Relaxed structures: Zr3AlS

In Zr3AlS, one Zr atom in 18 (15-fold site) was replaced by Hf or Pb. All runs used one cell of 30 atoms, in which the atoms and the lattice relaxed.

Zr3AlS (Cmcm), relaxed in PBEsol:
{"group": "Cmcm", "cell": {"a": 3.516, "b": 11.886, "c": 9.371}, "sites": [["Al", "4c", 0, 0.2572, 0.75], ["S", "4a", 0, 0, 0], ["Zr", "4c", 0, 0.057, 0.25], ["Zr", "8f", 0, 0.3551, 0.0521]]}

Hf substituting for Zr (15-fold site) in Zr3AlS (Cmcm), 1 in 18, relaxed in r2SCAN:
30
Lattice="5.2823 6.0613 -0.0011 -5.2823 6.0613 -0.0011 0 -0.0018 9.422" pbc="T T T"
S -5.27 6.052 0.001
S -1.773 6.052 0.001
S 1.761 6.058 0.003
Hf -3.522 4.281 0.483
Zr -0.006 4.287 0.496
Zr 3.528 4.287 0.496
Al -1.776 2.928 2.346
Al 0.015 8.99 2.345
Zr 0.003 0.703 2.352
Al 1.761 2.933 2.354
Zr 1.761 6.744 2.361
Zr -1.764 6.764 2.351
Zr -3.522 4.296 4.211
Zr -0.006 4.288 4.211
Zr 3.527 4.288 4.211
S 0 0.006 4.709
S -1.76 6.067 4.707
S 1.761 6.052 4.718
Zr -3.522 7.838 5.209
Zr 0.005 7.834 5.206
Zr 3.516 7.834 5.206
Al -0.009 3.133 7.068
Zr -1.765 5.366 7.063
Zr 1.761 5.352 7.072
Al -1.752 9.194 7.066
Al 1.761 9.198 7.076
Zr 0.005 11.427 7.062
Zr -3.522 7.834 8.919
Zr 0.002 7.832 8.932
Zr 3.52 7.832 8.932

Hf substituting for Zr (15-fold site) in Zr3AlS (Cmcm), 1 in 18, relaxed in PBEsol:
30
Lattice="5.2564 5.9492 -0.0011 -5.2564 5.9492 -0.0011 0 -0.0018 9.3736" pbc="T T T"
S -5.246 5.945 0.001
S -1.763 5.945 0.001
S 1.752 5.942 0.001
Hf -3.504 4.216 0.474
Zr -0.008 4.22 0.483
Zr 3.512 4.22 0.483
Zr 0.004 0.676 2.342
Al -1.765 2.887 2.335
Al 1.752 2.893 2.341
Zr -1.756 6.626 2.341
Zr 1.752 6.606 2.345
Al 0.013 8.836 2.334
Zr -3.504 4.227 4.2
Zr -0.005 4.222 4.199
Zr 3.509 4.222 4.199
S 0 0.004 4.686
S 1.752 5.944 4.691
S -1.752 5.954 4.685
Zr -3.504 7.68 5.174
Zr 0.004 7.676 5.169
Zr 3.5 7.676 5.169
Al -0.009 3.062 7.031
Zr -1.756 5.28 7.029
Zr 1.752 5.267 7.031
Al -1.743 9.011 7.03
Al 1.752 9.013 7.037
Zr 0.004 11.229 7.027
Zr -3.504 7.679 8.882
Zr 0.003 7.672 8.894
Zr 3.502 7.672 8.894

Hf substituting for Zr (15-fold site) in Zr3AlS (Cmcm), 1 in 18, relaxed in HSE06:
30
Lattice="5.1991 6.1189 -0.0015 -5.1991 6.1189 -0.0015 0 -0.0025 9.3872" pbc="T T T"
S -5.19 6.115 0
S -1.742 6.115 0
S 1.733 6.114 -0.001
Hf -3.466 4.314 0.48
Zr -0.005 4.321 0.487
Zr 3.471 4.321 0.487
Zr 0.001 0.684 2.346
Al -1.742 2.938 2.342
Al 1.733 2.939 2.345
Zr -1.734 6.803 2.344
Zr 1.733 6.791 2.347
Al 0.009 9.057 2.34
Zr -3.466 4.326 4.201
Zr -0.001 4.322 4.204
Zr 3.468 4.322 4.204
S 0 0.002 4.693
S -1.733 6.121 4.691
S 1.733 6.117 4.696
Zr -3.466 7.917 5.182
Zr 0.002 7.916 5.179
Zr 3.464 7.916 5.179
Al -0.006 3.18 7.041
Zr -1.735 5.438 7.038
Zr 1.733 5.429 7.04
Al -1.727 9.299 7.039
Al 1.733 9.302 7.044
Zr 0.002 11.557 7.037
Zr -3.466 7.917 8.893
Zr 0.002 7.913 8.903
Zr 3.464 7.913 8.903

Pb substituting for Zr (15-fold site) in Zr3AlS (Cmcm), 1 in 18, relaxed in r2SCAN:
30
Lattice="5.268 6.1255 -0.0533 -5.268 6.1255 -0.0533 0 -0.0892 9.4969" pbc="T T T"
S 1.756 6.212 -0.045
Zr -0.006 4.396 0.436
Zr 3.518 4.396 0.436
Pb 1.756 10.046 0.94
Zr 0.072 0.547 2.306
Al 1.756 2.908 2.329
Zr -1.828 6.672 2.253
Zr 1.756 6.876 2.339
Al -0.276 8.945 2.426
Al -1.48 2.82 2.48
Zr -3.512 4.198 4.215
Zr 0.043 4.319 4.262
Zr 3.469 4.319 4.262
S -5.233 6.052 4.647
S -1.791 6.052 4.647
S 1.756 6.14 4.69
Zr -3.512 7.88 5.156
Zr -0.053 7.858 5.182
Zr 3.565 7.858 5.182
Al 1.756 9.229 6.903
Zr -1.741 5.368 7.016
Al -1.799 9.302 7.041
Zr -0.015 11.493 6.963
Al 0.043 3.177 7.094
Zr 1.756 5.466 7.07
Zr -3.512 7.883 8.891
Zr 0 7.919 8.878
Zr 3.512 7.919 8.878
S -1.725 6.13 9.334
S -0.031 0.005 9.387

Pb substituting for Zr (15-fold site) in Zr3AlS (Cmcm), 1 in 18, relaxed in PBEsol:
30
Lattice="5.2488 5.9961 -0.0585 -5.2488 5.9961 -0.0585 0 -0.0956 9.4568" pbc="T T T"
S 1.75 6.084 -0.045
Zr -0.005 4.327 0.414
Zr 3.504 4.327 0.414
Pb 1.75 9.851 0.923
Zr -1.836 6.502 2.237
Zr 0.087 0.506 2.296
Al 1.75 2.872 2.312
Zr 1.75 6.715 2.328
Al -0.284 8.767 2.402
Al -1.465 2.771 2.461
Zr -3.499 4.122 4.201
Zr 0.046 4.24 4.253
Zr 3.453 4.24 4.253
S -5.218 5.92 4.618
S -1.781 5.92 4.618
S 1.75 6.014 4.67
Zr -3.499 7.689 5.115
Zr -0.054 7.678 5.142
Zr 3.553 7.678 5.142
Al 1.75 9.007 6.883
Zr -0.007 11.268 6.918
Zr -1.743 5.272 6.976
Zr 1.75 5.367 7.036
Al -1.785 9.084 7.002
Al 0.035 3.088 7.061
Zr -3.499 7.702 8.845
Zr -0.007 7.716 8.853
Zr 3.506 7.716 8.853
S -1.742 5.976 9.293
S -0.007 -0.02 9.351

Pb substituting for Zr (15-fold site) in Zr3AlS (Cmcm), 1 in 18, relaxed in HSE06:
30
Lattice="5.2171 6.1429 -0.0502 -5.2171 6.1429 -0.0502 0 -0.0851 9.4501" pbc="T T T"
S 1.739 6.218 -0.045
Zr -0.012 4.41 0.432
Zr 3.49 4.41 0.432
Pb 1.739 10.074 0.912
Zr -1.794 6.691 2.246
Zr 0.055 0.548 2.296
Al 1.739 2.908 2.318
Zr 1.739 6.887 2.328
Al -0.265 8.967 2.426
Al -1.474 2.824 2.476
Zr -3.478 4.22 4.204
Zr 0.04 4.333 4.243
Zr 3.438 4.333 4.243
S -5.183 6.076 4.626
S -1.773 6.076 4.626
S 1.739 6.156 4.668
Zr -3.478 7.908 5.129
Zr -0.048 7.882 5.16
Zr 3.526 7.882 5.16
Al 1.739 9.275 6.88
Zr -0.029 11.548 6.934
Zr -1.71 5.405 6.984
Zr 1.739 5.478 7.035
Al -1.777 9.334 7.014
Al 0.038 3.191 7.064
Zr 0.008 7.936 8.842
Zr 3.471 7.936 8.842
Zr -3.478 7.905 8.855
S -0.028 0.008 9.344
S -1.711 6.151 9.294
